Relaxed structures from a DFT study of gaseous GeH4; name: germane

They can include metastable forms and fragments. An ion may have rearranged or come apart. Learned potentials proposed many of the starting structures.

The cation of GeH4 (1 Ge and 4 H atoms, charge +1, doublet), relaxed in ωB97X-D3(BJ):
5
pbc="F F F"
Ge -0.068 -0.83 0.029
H 1.352 -0.777 -0.551
H -0.187 1.233 -0.279
H -0.34 -0.562 1.515
H -0.757 0.936 -0.713
